Relaxed structures from a DFT study of gaseous S(OH)(OiPr); name: hydroxo(isopropoxo)sulfur

They can include metastable forms and fragments. An ion may have rearranged or come apart. Learned potentials proposed many of the starting structures.

The neutral form of S(OH)(OiPr) (3 C, 8 H, 2 O and 1 S atoms, singlet), relaxed in ωB97X-D3(BJ):
14
pbc="F F F"
S 1.606 0.825 1.539
O 1.354 2.424 1.251
H 0.912 2.807 2.022
C 0.652 -1.332 -0.701
C -0.069 -0.072 -0.252
C -1.578 -0.15 -0.412
O 0.176 0.16 1.166
H 0.492 -1.502 -1.777
H 1.735 -1.241 -0.527
H 0.276 -2.207 -0.147
H 0.32 0.803 -0.8
H -2.054 0.779 -0.065
H -1.84 -0.304 -1.47
H -1.983 -0.99 0.173

The cation of S(OH)(OiPr) (3 C, 8 H, 2 O and 1 S atoms, charge +1, doublet), relaxed in ωB97X-D3(BJ):
14
pbc="F F F"
S 1.037 0.816 2.014
O 1.563 1.957 1.054
H 2.336 2.43 1.425
C 0.736 -0.98 -0.644
C -0.308 0.037 -0.253
C -1.745 -0.383 -0.424
O -0.173 0.277 1.285
H 0.639 -1.162 -1.725
H 1.761 -0.619 -0.464
H 0.578 -1.935 -0.121
H -0.114 1.03 -0.678
H -2.436 0.38 -0.04
H -1.934 -0.504 -1.502
H -1.941 -1.344 0.074

The anion of S(OH)(OiPr) (3 C, 8 H, 2 O and 1 S atoms, charge -1, doublet), relaxed in ωB97X-D3(BJ):
14
pbc="F F F"
S 2.124 2.545 1.266
O 1.442 1.534 2.257
H 0.167 0.654 1.659
C 0.931 -0.683 -0.473
C -0.354 0.079 -0.141
C -1.578 -0.563 -0.79
O -0.582 0.124 1.252
H 1.111 -0.705 -1.562
H 1.788 -0.189 0.01
H 0.863 -1.721 -0.102
H -0.242 1.11 -0.534
H -2.486 0.011 -0.545
H -1.473 -0.606 -1.888
H -1.711 -1.59 -0.409
